Relaxed structures from a DFT study of P on Se's site in free-standing monolayer GaSe

They can include metastable forms and reference structures, such as a clean host or a free molecule. Learned potentials proposed many of the starting structures, and made any amorphous part.

A slab (Ga72PSe71, charge +2, net moment 1 μB), relaxed in r2SCAN+rVV10:
144
Lattice="22.5035 0 0 -11.2517 19.4886 0 0 0 21" pbc="T T F"
Se 18.615 2.142 7.847
Se 9.287 18.297 7.846
Se -0.14 2.085 7.85
Se -1.872 5.51 7.987
Se -9.29 18.36 7.986
Se 5.567 18.373 8.026
Se 14.929 2.17 8.056
Se 13.087 5.407 8.126
Se 16.857 5.427 8.064
Se -3.75 8.687 8.113
Se 14.996 8.664 8.149
Se -5.619 11.914 8.125
Se -1.878 11.901 8.138
Se 9.353 11.878 8.122
Se 13.125 11.904 8.146
Se -7.479 15.145 8.111
Se 3.724 15.117 8.147
Se 7.47 15.092 8.059
Se 11.254 15.132 8.061
Se -3.759 15.16 8.138
Se 1.826 18.403 8.143
Se 11.182 2.173 8.153
Se 9.322 5.401 8.206
Se 0.012 8.641 8.18
Se 7.464 8.621 8.205
Se 11.22 8.644 8.18
Se 5.598 11.845 8.155
Se 1.866 11.862 8.191
Se -0.027 15.143 8.182
Se -5.638 18.426 8.181
Se -1.92 18.422 8.189
Se 7.397 2.182 8.262
Se 5.57 5.38 8.295
Se 3.713 8.563 8.262
Se 3.588 2.196 8.486
Se 1.82 5.256 8.486
Ga 20.464 3.261 8.949
Ga 11.181 19.339 8.948
Ga 7.493 19.483 9.062
Ga 14.99 0.011 9.218
Ga 16.845 3.23 9.166
Ga 18.746 6.499 9.216
Ga 5.63 16.226 9.217
Ga 9.348 16.221 9.165
Ga 13.125 16.232 9.215
Ga 11.219 0.015 9.313
Ga 13.09 3.239 9.28
Ga 11.23 6.473 9.321
Ga 14.987 6.476 9.255
Ga -1.879 9.742 9.306
Ga 9.344 9.739 9.321
Ga 13.114 9.739 9.282
Ga -5.617 9.755 9.28
Ga -7.489 12.995 9.28
Ga -3.75 12.993 9.299
Ga -0.016 12.964 9.318
Ga 3.748 12.955 9.313
Ga 7.479 12.963 9.28
Ga 11.226 12.989 9.256
Ga -5.63 16.237 9.305
Ga -1.908 16.242 9.318
Ga 1.862 16.235 9.279
Ga 7.468 0.002 9.379
Ga 1.459 3.007 9.399
Ga 9.333 3.242 9.367
Ga -0.081 6.502 9.361
Ga 7.476 6.482 9.403
Ga 1.86 9.713 9.379
Ga 5.6 9.708 9.368
Ga -7.536 19.415 9.361
Ga 5.579 3.263 9.508
Ga 3.74 6.447 9.508
Ga -1.866 3.352 11.364
Ga -11.157 19.445 11.362
Ga 18.812 0.034 11.499
P 0.37 2.377 11.506
Ga 16.948 3.235 11.602
Ga 9.404 16.308 11.602
Ga 11.261 0.017 11.747
Ga 15.044 0.025 11.65
Ga 13.165 3.24 11.711
Ga -3.742 6.492 11.656
Ga 15.013 6.471 11.69
Ga -5.609 9.75 11.715
Ga 13.128 9.747 11.724
Ga -1.878 9.754 11.74
Ga -7.49 13.004 11.714
Ga -3.747 12.995 11.731
Ga 3.77 12.991 11.748
Ga 7.517 13.027 11.711
Ga 11.235 13.014 11.689
Ga -9.377 16.249 11.655
Ga -5.619 16.232 11.74
Ga 1.89 16.251 11.722
Ga 5.669 16.266 11.651
Ga 7.504 0 11.81
Ga 9.416 3.247 11.8
Ga -0.057 6.538 11.794
Ga 7.533 6.515 11.84
Ga 11.266 6.48 11.755
Ga 1.877 9.745 11.81
Ga 5.646 9.778 11.8
Ga 9.369 9.767 11.755
Ga -0.006 12.978 11.753
Ga -1.891 16.243 11.753
Ga -7.492 19.418 11.794
Ga 5.728 3.307 11.929
Ga 3.852 6.555 11.928
Se 18.913 2.176 12.677
Ga 2.023 3.333 12.678
Se 5.716 18.458 12.741
Se 9.466 18.54 12.676
Se 15.089 2.173 12.819
Se -1.892 5.323 12.82
Se 16.908 5.38 12.802
Se 15.014 8.647 12.834
Se 13.119 11.929 12.837
Se 3.795 15.193 12.831
Se 7.553 15.229 12.816
Se 11.239 15.2 12.803
Se -9.464 18.436 12.819
Se 1.928 18.427 12.834
Se 11.313 2.167 12.923
Se 13.16 5.401 12.88
Se -3.748 8.632 12.865
Se 11.26 8.667 12.874
Se -5.627 11.91 12.881
Se -1.886 11.91 12.913
Se 1.883 11.934 12.919
Se 9.384 11.945 12.885
Se 5.659 11.962 12.921
Se -3.756 15.148 12.913
Se -7.526 15.175 12.865
Se 0.012 15.165 12.866
Se -1.85 18.401 12.921
Se 7.578 2.149 13.017
Se 9.416 5.414 12.962
Se -0.025 8.685 12.965
Se 3.775 8.735 13.017
Se 7.522 8.696 12.964
Se -5.618 18.372 12.964
Se 5.689 5.45 13.104
Se 3.934 2.066 13.154
Se 1.881 5.621 13.153

A slab (Ga72PSe71, charge +1), relaxed in r2SCAN+rVV10:
144
Lattice="22.5035 0 0 -11.2517 19.4886 0 0 0 21" pbc="T T F"
Se -0.147 2.08 7.858
Se 18.609 2.139 7.866
Se 9.281 18.295 7.865
Se -1.878 5.509 7.995
Se -9.295 18.355 7.994
Se 5.558 18.367 8.026
Se 14.926 2.164 8.075
Se 13.089 5.414 8.127
Se 16.848 5.431 8.074
Se -3.76 8.689 8.121
Se 14.988 8.667 8.12
Se -5.627 11.909 8.13
Se 9.358 11.876 8.127
Se 13.125 11.895 8.119
Se -7.482 15.136 8.121
Se 3.715 15.121 8.115
Se 7.461 15.093 8.075
Se 11.252 15.123 8.073
Se 1.825 18.393 8.115
Se 11.185 2.166 8.163
Se 9.33 5.405 8.207
Se 0.01 8.646 8.186
Se 7.47 8.626 8.207
Se 11.229 8.648 8.152
Se -1.876 11.906 8.151
Se 1.864 11.872 8.18
Se 5.593 11.852 8.163
Se -0.021 15.146 8.15
Se -3.754 15.159 8.151
Se -5.635 18.422 8.186
Se -1.913 18.415 8.18
Se 7.401 2.178 8.263
Se 5.572 5.382 8.292
Se 3.711 8.568 8.263
Se 3.587 2.193 8.49
Se 1.817 5.258 8.489
Ga 20.457 3.262 8.959
Ga 11.178 19.333 8.959
Ga 7.473 19.472 9.076
Ga 16.835 3.235 9.177
Ga 18.735 6.503 9.224
Ga 5.603 16.218 9.229
Ga 9.344 16.21 9.176
Ga 13.124 16.222 9.223
Ga 3.72 19.48 9.229
Ga 13.088 3.249 9.285
Ga 11.237 6.493 9.323
Ga 14.979 6.499 9.265
Ga -1.888 9.746 9.309
Ga 9.367 9.733 9.323
Ga 13.116 9.738 9.293
Ga 16.861 9.748 9.288
Ga -3.759 12.987 9.304
Ga -0.009 12.986 9.321
Ga 3.738 12.978 9.316
Ga 7.483 12.958 9.285
Ga 11.242 12.971 9.265
Ga 14.997 12.976 9.288
Ga -5.631 16.229 9.309
Ga -1.885 16.236 9.322
Ga 1.861 16.232 9.289
Ga -0.019 19.485 9.316
Ga 1.457 3.006 9.399
Ga 9.339 3.245 9.366
Ga -0.085 6.507 9.361
Ga 7.484 6.486 9.399
Ga 1.86 9.732 9.377
Ga 5.605 9.714 9.366
Ga -7.534 19.409 9.361
Ga -3.769 19.481 9.378
Ga 5.584 3.263 9.503
Ga 3.742 6.452 9.502
Ga -1.872 3.352 11.372
Ga -11.16 19.44 11.371
Ga 18.794 0.024 11.512
P 0.364 2.375 11.507
Ga 16.94 3.241 11.613
Ga 9.402 16.297 11.612
Ga 11.275 -0.002 11.748
Ga 15.027 0.005 11.658
Ga 13.164 3.251 11.716
Ga -3.753 6.496 11.663
Ga 15.006 6.495 11.696
Ga 13.13 9.746 11.726
Ga 16.869 9.743 11.72
Ga -1.888 9.759 11.743
Ga -3.756 12.989 11.737
Ga 3.761 13.014 11.748
Ga 7.522 13.023 11.716
Ga 11.252 12.996 11.696
Ga 14.997 12.986 11.72
Ga -5.619 16.223 11.743
Ga 1.889 16.248 11.721
Ga 13.126 16.239 11.662
Ga 5.643 16.259 11.658
Ga 9.423 3.249 11.797
Ga -0.063 6.544 11.792
Ga 7.541 6.519 11.834
Ga 11.274 6.502 11.755
Ga 1.874 9.765 11.808
Ga 5.65 9.784 11.797
Ga 9.392 9.761 11.755
Ga 0 13.001 11.753
Ga -1.868 16.237 11.753
Ga -7.491 19.409 11.792
Ga -3.733 19.477 11.808
Ga 5.735 3.306 11.922
Ga 3.855 6.561 11.922
Se 18.908 2.174 12.681
Ga 2.025 3.336 12.659
Se 9.462 18.536 12.68
Se 15.083 2.167 12.817
Se -1.894 5.325 12.823
Se 16.9 5.386 12.81
Se 7.543 15.227 12.817
Se 11.239 15.191 12.81
Se -9.463 18.433 12.823
Se 5.706 18.452 12.761
Se 11.313 2.161 12.916
Se 13.159 5.408 12.889
Se -3.756 8.635 12.869
Se 11.267 8.671 12.908
Se 15.006 8.65 12.879
Se -5.634 11.905 12.891
Se -1.883 11.915 12.908
Se 1.882 11.942 12.931
Se 9.388 11.94 12.889
Se 13.119 11.919 12.878
Se 5.653 11.965 12.916
Se -3.75 15.149 12.908
Se -7.527 15.167 12.868
Se 0.018 15.168 12.904
Se 3.785 15.195 12.872
Se -1.844 18.396 12.931
Se 1.925 18.417 12.872
Se 7.58 2.146 13.01
Se 9.421 5.418 12.957
Se -0.025 8.689 12.96
Se 3.774 8.739 13.009
Se 7.527 8.698 12.957
Se -5.615 18.371 12.96
Se 3.932 2.068 13.141
Se 5.69 5.451 13.095
Se 1.882 5.62 13.142

A slab (Ga72PSe71, charge +1), relaxed in r2SCAN+rVV10:
144
Lattice="22.5035 0 0 -11.2517 19.4886 0 0 0 21" pbc="T T F"
Se 7.508 2.163 8.115
Se 11.252 2.165 8.122
Se 14.994 2.163 8.114
Se 5.636 5.419 8.108
Se 9.379 5.414 8.121
Se 13.124 5.414 8.12
Se 16.867 5.419 8.107
Se -3.753 8.669 8.114
Se 0 8.673 8.114
Se 3.752 8.669 8.115
Se 7.503 8.663 8.121
Se 11.252 8.661 8.115
Se 15 8.664 8.12
Se -5.626 11.91 8.122
Se -1.875 11.91 8.124
Se 1.875 11.91 8.124
Se 5.625 11.91 8.121
Se 9.375 11.907 8.12
Se 13.127 11.907 8.12
Se 11.252 15.146 8.108
Se -7.496 15.152 8.114
Se -3.75 15.158 8.124
Se 0 15.158 8.119
Se 3.75 15.157 8.123
Se 7.496 15.152 8.115
Se -5.616 18.4 8.114
Se -1.875 18.405 8.123
Se 1.875 18.405 8.124
Se 5.616 18.4 8.113
Se 0 2.165 8.215
Se 3.772 2.163 8.17
Se 18.732 2.162 8.171
Se -1.883 5.433 8.172
Se 1.884 5.433 8.171
Se -9.364 18.389 8.169
Se 9.364 18.389 8.169
Ga 7.509 0.001 9.284
Ga 11.252 0.001 9.283
Ga 14.995 0.001 9.284
Ga 1.907 3.266 9.276
Ga 5.672 3.273 9.29
Ga 9.382 3.251 9.282
Ga 13.121 3.251 9.282
Ga 16.831 3.273 9.289
Ga 20.598 3.265 9.276
Ga 0 6.539 9.297
Ga 3.795 6.523 9.29
Ga 7.511 6.502 9.281
Ga 11.252 6.501 9.281
Ga 14.992 6.502 9.28
Ga 18.708 6.524 9.29
Ga 5.631 9.748 9.281
Ga 9.38 9.742 9.281
Ga 13.123 9.742 9.281
Ga 16.872 9.747 9.281
Ga -1.881 9.75 9.284
Ga 1.88 9.75 9.284
Ga -3.752 12.992 9.283
Ga 0 12.995 9.284
Ga 3.751 12.992 9.283
Ga 7.501 12.986 9.281
Ga 11.251 12.98 9.281
Ga 15.002 12.986 9.281
Ga -5.623 16.233 9.284
Ga -1.873 16.239 9.284
Ga 1.872 16.239 9.284
Ga 5.623 16.233 9.284
Ga 9.375 16.189 9.29
Ga 13.129 16.189 9.289
Ga -7.465 19.467 9.297
Ga 7.465 19.466 9.296
Ga 11.251 19.451 9.277
Ga 7.509 0.001 11.717
Ga 11.252 0.001 11.715
Ga 14.994 0.001 11.717
Ga 5.67 3.271 11.717
Ga 9.382 3.251 11.715
Ga 13.12 3.251 11.715
Ga 16.832 3.271 11.715
Ga 0.001 6.532 11.724
Ga 3.793 6.523 11.716
Ga 7.511 6.502 11.715
Ga 11.251 6.501 11.713
Ga 14.991 6.502 11.714
Ga 18.71 6.524 11.716
Ga 5.631 9.748 11.715
Ga 9.381 9.742 11.713
Ga 13.123 9.742 11.712
Ga 16.871 9.748 11.715
Ga -1.881 9.75 11.718
Ga 1.88 9.75 11.717
Ga -3.752 12.992 11.715
Ga 0 12.996 11.715
Ga 3.751 12.992 11.715
Ga 7.5 12.985 11.715
Ga 11.251 12.98 11.715
Ga 15.002 12.985 11.715
Ga -5.624 16.233 11.717
Ga -1.873 16.239 11.715
Ga 1.872 16.239 11.715
Ga 5.623 16.233 11.717
Ga 9.374 16.191 11.716
Ga 13.129 16.19 11.716
Ga -7.47 19.471 11.724
Ga 7.471 19.469 11.723
Ga 1.893 3.258 11.771
Ga 20.609 3.258 11.772
Ga 11.252 19.467 11.772
P -0.001 2.165 12.481
Se 3.782 2.167 12.846
Se 18.72 2.166 12.844
Se -1.893 5.44 12.845
Se 1.893 5.44 12.846
Se -9.362 18.377 12.846
Se 9.362 18.377 12.847
Se 7.513 2.164 12.885
Se 11.251 2.166 12.875
Se 14.99 2.164 12.885
Se 5.639 5.421 12.893
Se 9.38 5.415 12.874
Se 13.123 5.415 12.874
Se 16.863 5.421 12.891
Se -3.756 8.673 12.885
Se 0 8.677 12.89
Se 3.755 8.672 12.885
Se 7.504 8.664 12.874
Se 11.252 8.662 12.878
Se 14.999 8.664 12.874
Se -5.627 11.909 12.875
Se -1.876 11.911 12.875
Se 1.875 11.911 12.875
Se 5.626 11.909 12.875
Se 9.375 11.906 12.874
Se 13.127 11.906 12.874
Se -7.494 15.148 12.885
Se 7.494 15.148 12.884
Se 11.252 15.142 12.891
Se -3.75 15.157 12.875
Se 0 15.158 12.879
Se 3.749 15.157 12.875
Se -5.613 18.398 12.89
Se -1.874 18.405 12.876
Se 1.874 18.405 12.875
Se 5.613 18.398 12.889

A slab (Ga72PSe71, net moment 1 μB), relaxed in r2SCAN+rVV10:
144
Lattice="22.5035 0 0 -11.2517 19.4886 0 0 0 21" pbc="T T F"
Se 3.757 2.164 8.137
Se 7.503 2.165 8.123
Se 11.252 2.165 8.121
Se 15.001 2.165 8.122
Se 18.749 2.164 8.14
Se -1.876 5.419 8.139
Se 1.877 5.419 8.139
Se 5.627 5.414 8.122
Se 9.377 5.414 8.121
Se 13.127 5.414 8.121
Se 16.877 5.414 8.121
Se -3.75 8.664 8.122
Se 0 8.662 8.126
Se 3.751 8.664 8.122
Se 7.501 8.662 8.121
Se 11.252 8.662 8.119
Se 15.003 8.662 8.121
Se -5.625 11.91 8.121
Se -1.875 11.91 8.124
Se 1.875 11.91 8.123
Se 5.626 11.91 8.121
Se 9.377 11.91 8.121
Se 13.128 11.91 8.121
Se -7.499 15.157 8.122
Se -3.75 15.158 8.124
Se 0 15.158 8.123
Se 3.751 15.158 8.123
Se 7.5 15.157 8.122
Se 11.252 15.157 8.122
Se -9.371 18.402 8.139
Se -5.625 18.406 8.127
Se -1.875 18.406 8.124
Se 1.876 18.406 8.123
Se 5.626 18.406 8.125
Se 9.373 18.403 8.138
Se 0.001 2.165 8.188
Ga 7.503 0.001 9.285
Ga 11.252 0 9.282
Ga 15.002 0.001 9.284
Ga 9.378 3.249 9.282
Ga 13.126 3.248 9.281
Ga 1.896 3.259 9.307
Ga 5.635 3.252 9.288
Ga 16.869 3.253 9.287
Ga 20.611 3.259 9.308
Ga 0 6.503 9.296
Ga 3.759 6.503 9.288
Ga 7.502 6.497 9.281
Ga 11.252 6.497 9.28
Ga 15.002 6.497 9.281
Ga 18.745 6.502 9.288
Ga -5.626 9.745 9.281
Ga -1.876 9.745 9.285
Ga 1.877 9.745 9.285
Ga 5.627 9.746 9.281
Ga 9.377 9.744 9.28
Ga 13.127 9.744 9.28
Ga -7.5 12.991 9.282
Ga -3.75 12.992 9.283
Ga 0 12.993 9.283
Ga 3.751 12.992 9.282
Ga 7.501 12.991 9.281
Ga 11.252 12.991 9.281
Ga -5.626 16.239 9.285
Ga -1.875 16.241 9.283
Ga 1.875 16.24 9.283
Ga 5.626 16.24 9.284
Ga 9.375 16.231 9.288
Ga 13.129 16.231 9.288
Ga -7.495 19.486 9.296
Ga 7.495 19.485 9.296
Ga 11.252 19.467 9.308
Ga 3.755 -0.001 11.727
Ga 7.504 0.001 11.717
Ga 11.252 0 11.714
Ga 15.001 0.001 11.716
Ga 9.379 3.249 11.713
Ga 13.125 3.248 11.713
Ga 5.634 3.25 11.718
Ga 16.869 3.251 11.717
Ga 0 6.5 11.727
Ga 3.757 6.503 11.718
Ga 7.503 6.497 11.713
Ga 11.252 6.497 11.711
Ga 15.001 6.497 11.713
Ga 18.745 6.503 11.717
Ga -5.627 9.746 11.713
Ga -1.876 9.746 11.716
Ga 1.877 9.746 11.716
Ga 5.627 9.746 11.713
Ga 9.377 9.744 11.711
Ga 13.126 9.744 11.711
Ga -7.5 12.99 11.713
Ga -3.751 12.992 11.714
Ga 0 12.993 11.714
Ga 3.751 12.992 11.713
Ga 7.5 12.99 11.713
Ga 11.252 12.991 11.713
Ga -5.625 16.239 11.717
Ga -1.874 16.24 11.715
Ga 1.875 16.24 11.714
Ga 5.626 16.239 11.716
Ga 9.374 16.231 11.718
Ga 13.13 16.231 11.718
Ga 7.498 19.486 11.726
Ga 0.001 0.011 11.765
Ga -1.866 3.243 11.767
Ga 1.866 3.243 11.763
P 0 2.166 12.618
Se 3.77 2.166 12.881
Se 7.508 2.166 12.876
Se 11.252 2.166 12.873
Se 14.995 2.166 12.876
Se 18.733 2.165 12.878
Se -1.886 5.431 12.879
Se 1.886 5.43 12.879
Se 5.631 5.416 12.877
Se 9.378 5.414 12.872
Se 13.126 5.414 12.871
Se 16.873 5.416 12.878
Se -3.754 8.668 12.876
Se 0 8.669 12.879
Se 3.755 8.668 12.876
Se 7.503 8.663 12.871
Se 11.252 8.662 12.872
Se 15.001 8.663 12.872
Se -5.626 11.91 12.874
Se -1.875 11.912 12.874
Se 1.876 11.912 12.874
Se 5.626 11.91 12.873
Se 9.376 11.908 12.872
Se 13.127 11.908 12.872
Se -7.497 15.151 12.877
Se -3.749 15.157 12.874
Se 0 15.158 12.875
Se 3.749 15.157 12.873
Se 7.498 15.151 12.876
Se 11.252 15.152 12.877
Se -9.366 18.389 12.879
Se -5.62 18.403 12.879
Se -1.873 18.405 12.875
Se 1.874 18.405 12.874
Se 5.62 18.403 12.879
Se 9.367 18.389 12.879

A slab (Ga72PSe71, net moment 1 μB), relaxed in r2SCAN+rVV10:
144
Lattice="22.5035 0 0 -11.2517 19.4886 0 0 0 21" pbc="T T F"
Se 3.751 2.161 8.137
Se 7.499 2.163 8.12
Se 11.249 2.162 8.119
Se 14.998 2.163 8.123
Se 18.744 2.161 8.139
Se -1.88 5.415 8.138
Se 1.872 5.416 8.137
Se 5.623 5.412 8.119
Se 9.374 5.411 8.118
Se 13.124 5.411 8.119
Se 16.874 5.411 8.124
Se -3.755 8.66 8.122
Se -0.004 8.659 8.125
Se 3.748 8.661 8.12
Se 7.498 8.66 8.118
Se 11.248 8.66 8.118
Se 14.998 8.659 8.12
Se -5.629 11.908 8.119
Se -1.879 11.907 8.121
Se 1.872 11.908 8.121
Se 5.622 11.909 8.119
Se 9.373 11.908 8.12
Se 13.123 11.908 8.12
Se -7.505 15.154 8.122
Se -3.755 15.156 8.121
Se -0.003 15.156 8.121
Se 3.748 15.157 8.123
Se 7.497 15.155 8.124
Se 11.248 15.156 8.124
Se -9.377 18.401 8.139
Se -5.63 18.404 8.126
Se -1.879 18.404 8.121
Se 1.873 18.404 8.123
Se 5.623 18.404 8.129
Se 9.368 18.401 8.14
Se -0.006 2.162 8.19
Ga 7.499 -0.001 9.283
Ga 14.997 -0.001 9.286
Ga 5.631 3.25 9.286
Ga 9.375 3.247 9.279
Ga 13.122 3.246 9.281
Ga 16.865 3.249 9.29
Ga 1.89 3.256 9.307
Ga 20.604 3.257 9.307
Ga -0.004 6.5 9.295
Ga 3.755 6.5 9.286
Ga 7.499 6.495 9.278
Ga 11.248 6.494 9.278
Ga 14.997 6.495 9.281
Ga 18.742 6.499 9.288
Ga -1.881 9.743 9.283
Ga 1.873 9.743 9.283
Ga 5.624 9.744 9.279
Ga 9.373 9.742 9.278
Ga 13.123 9.742 9.279
Ga 16.872 9.744 9.28
Ga -3.754 12.99 9.28
Ga -0.004 12.99 9.281
Ga 3.747 12.991 9.281
Ga 7.497 12.989 9.281
Ga 11.248 12.989 9.281
Ga 14.999 12.988 9.28
Ga -5.63 16.236 9.284
Ga -1.879 16.238 9.281
Ga 1.872 16.238 9.282
Ga 5.622 16.237 9.286
Ga 9.371 16.229 9.29
Ga 13.125 16.23 9.289
Ga -7.5 19.483 9.295
Ga -0.003 19.486 9.281
Ga 7.492 19.483 9.298
Ga 11.247 19.464 9.308
Ga 7.5 -0.001 11.715
Ga 14.997 -0.001 11.717
Ga 5.631 3.249 11.715
Ga 9.375 3.246 11.71
Ga 13.121 3.246 11.712
Ga 16.865 3.248 11.719
Ga -0.002 6.497 11.726
Ga 3.754 6.501 11.715
Ga 7.5 6.495 11.71
Ga 11.248 6.495 11.709
Ga 14.997 6.495 11.713
Ga 18.743 6.5 11.718
Ga -1.881 9.744 11.715
Ga 1.873 9.744 11.714
Ga 5.624 9.744 11.71
Ga 9.374 9.742 11.709
Ga 13.123 9.742 11.71
Ga 16.872 9.744 11.712
Ga -3.754 12.99 11.712
Ga -0.004 12.991 11.712
Ga 3.747 12.99 11.713
Ga 7.496 12.988 11.713
Ga 11.248 12.988 11.713
Ga 15 12.988 11.712
Ga -5.629 16.236 11.715
Ga -1.879 16.238 11.713
Ga 1.871 16.238 11.713
Ga 5.622 16.236 11.717
Ga 9.37 16.23 11.72
Ga 13.125 16.23 11.718
Ga -7.502 19.486 11.726
Ga -0.004 19.486 11.713
Ga 7.495 19.485 11.73
Ga -0.005 0.006 11.766
Ga -1.872 3.241 11.765
Ga 1.866 3.243 11.765
P -0.003 2.164 12.613
Se 3.769 2.164 12.879
Se 7.505 2.164 12.874
Se 11.247 2.163 12.872
Se 14.991 2.164 12.877
Se 18.73 2.164 12.882
Se -1.888 5.428 12.878
Se 1.883 5.43 12.879
Se 5.628 5.415 12.874
Se 9.375 5.412 12.869
Se 13.121 5.412 12.871
Se 16.869 5.415 12.877
Se -3.758 8.666 12.875
Se -0.004 8.666 12.876
Se 3.751 8.666 12.874
Se 7.499 8.661 12.869
Se 11.248 8.659 12.87
Se 14.997 8.661 12.871
Se -5.629 11.908 12.872
Se -1.879 11.909 12.873
Se 1.871 11.909 12.872
Se 5.622 11.907 12.872
Se 9.372 11.905 12.871
Se 13.124 11.905 12.872
Se -7.501 15.149 12.875
Se 7.494 15.148 12.877
Se 11.248 15.15 12.878
Se -3.753 15.155 12.873
Se -0.004 15.155 12.872
Se 3.745 15.154 12.874
Se -9.37 18.388 12.879
Se -5.624 18.4 12.876
Se -1.878 18.403 12.873
Se 1.869 18.403 12.874
Se 5.616 18.401 12.879
Se 9.364 18.387 12.882

A slab (Ga72PSe71, charge +1), relaxed in HSE06:
144
Lattice="22.6561 0 0 -11.328 19.6207 0 0 0 21" pbc="T T F"
Se -0.149 2.094 7.841
Se 18.739 2.155 7.861
Se 9.348 18.421 7.861
Se -1.889 5.55 7.988
Se -9.354 18.48 7.99
Se 5.599 18.494 8.021
Se 15.032 2.18 8.07
Se 13.18 5.453 8.124
Se 16.965 5.471 8.067
Se 11.308 8.709 8.148
Se 15.092 8.728 8.116
Se -3.782 8.75 8.116
Se -5.662 11.992 8.127
Se -1.886 11.989 8.148
Se 9.425 11.958 8.123
Se 13.217 11.977 8.116
Se -7.529 15.24 8.118
Se 3.743 15.226 8.112
Se 7.516 15.198 8.07
Se 11.332 15.227 8.068
Se -3.777 15.264 8.149
Se -0.018 15.251 8.148
Se 1.841 18.52 8.112
Se 11.264 2.182 8.16
Se 9.396 5.443 8.203
Se 0.012 8.705 8.182
Se 7.524 8.685 8.201
Se 5.635 11.934 8.159
Se 1.88 11.955 8.175
Se -5.671 18.549 8.185
Se -1.924 18.542 8.177
Se 7.454 2.194 8.26
Se 5.613 5.42 8.289
Se 3.74 8.628 8.257
Se 3.611 2.21 8.48
Se 1.832 5.292 8.478
Ga 20.603 3.286 8.942
Ga 11.258 19.469 8.943
Ga 7.526 19.606 9.065
Ga 16.953 3.261 9.165
Ga 18.864 6.55 9.21
Ga 5.644 16.33 9.217
Ga 9.412 16.321 9.165
Ga 13.216 16.332 9.212
Ga 3.749 19.614 9.218
Ga 11.311 -0.002 9.307
Ga 13.181 3.273 9.275
Ga -0.079 6.55 9.346
Ga 11.316 6.539 9.313
Ga 15.084 6.545 9.254
Ga -1.898 9.813 9.299
Ga 9.433 9.8 9.312
Ga 13.208 9.806 9.283
Ga 16.979 9.816 9.278
Ga 7.537 13.049 9.274
Ga -3.781 13.077 9.295
Ga -0.005 13.076 9.311
Ga 3.766 13.067 9.305
Ga 11.322 13.061 9.254
Ga 15.102 13.066 9.279
Ga -5.666 16.34 9.301
Ga -1.895 16.348 9.313
Ga 1.877 16.344 9.279
Ga -7.583 19.548 9.35
Ga 1.466 3.027 9.373
Ga 9.405 3.269 9.356
Ga 7.538 6.532 9.388
Ga 1.875 9.799 9.365
Ga 5.646 9.781 9.354
Ga -3.792 19.615 9.368
Ga 5.621 3.285 9.491
Ga 3.768 6.496 9.489
Ga -1.873 3.378 11.377
Ga -11.228 19.58 11.377
Ga 18.928 0.028 11.525
P 0.385 2.402 11.492
Ga 17.058 3.266 11.625
Ga 9.47 16.41 11.625
Ga 15.134 0.008 11.672
Ga 13.256 3.274 11.73
Ga -3.778 6.542 11.674
Ga 15.11 6.54 11.71
Ga 13.221 9.814 11.741
Ga 16.986 9.81 11.734
Ga 7.575 13.113 11.729
Ga 11.331 13.086 11.71
Ga 15.101 13.075 11.735
Ga -9.44 16.348 11.676
Ga 1.905 16.361 11.736
Ga 5.686 16.373 11.672
Ga 11.355 0 11.763
Ga 9.488 3.273 11.812
Ga 11.353 6.547 11.77
Ga -0.061 6.588 11.802
Ga 7.596 6.566 11.848
Ga -1.899 9.826 11.757
Ga 1.89 9.834 11.819
Ga 9.458 9.828 11.769
Ga 5.691 9.851 11.81
Ga -3.779 13.079 11.752
Ga 0.003 13.09 11.768
Ga 3.789 13.104 11.761
Ga -5.656 16.334 11.759
Ga -1.878 16.349 11.769
Ga -7.541 19.544 11.807
Ga -3.755 19.61 11.823
Ga 5.772 3.326 11.936
Ga 3.879 6.605 11.934
Se 19.045 2.195 12.681
Ga 2.039 3.356 12.684
Se 9.534 18.666 12.682
Se 15.189 2.185 12.824
Se -1.905 5.363 12.824
Se 17.018 5.424 12.818
Se 7.598 15.332 12.823
Se 11.317 15.296 12.818
Se -9.526 18.56 12.826
Se 5.75 18.581 12.768
Se 11.392 2.178 12.924
Se 13.251 5.446 12.896
Se -3.779 8.694 12.876
Se 11.346 8.731 12.916
Se 15.11 8.71 12.886
Se -5.67 11.987 12.899
Se -1.892 11.996 12.916
Se 1.898 12.023 12.938
Se 5.694 12.047 12.922
Se 9.454 12.022 12.895
Se 13.21 12.001 12.886
Se -7.576 15.271 12.877
Se -3.773 15.253 12.917
Se 0.021 15.273 12.912
Se 3.815 15.3 12.879
Se -1.854 18.523 12.94
Se 1.942 18.544 12.88
Se 7.631 2.163 13.017
Se 9.486 5.456 12.966
Se -0.021 8.746 12.964
Se 3.801 8.797 13.013
Se 7.58 8.758 12.965
Se -5.652 18.499 12.968
Se 5.73 5.488 13.098
Se 3.957 2.085 13.159
Se 1.897 5.654 13.155
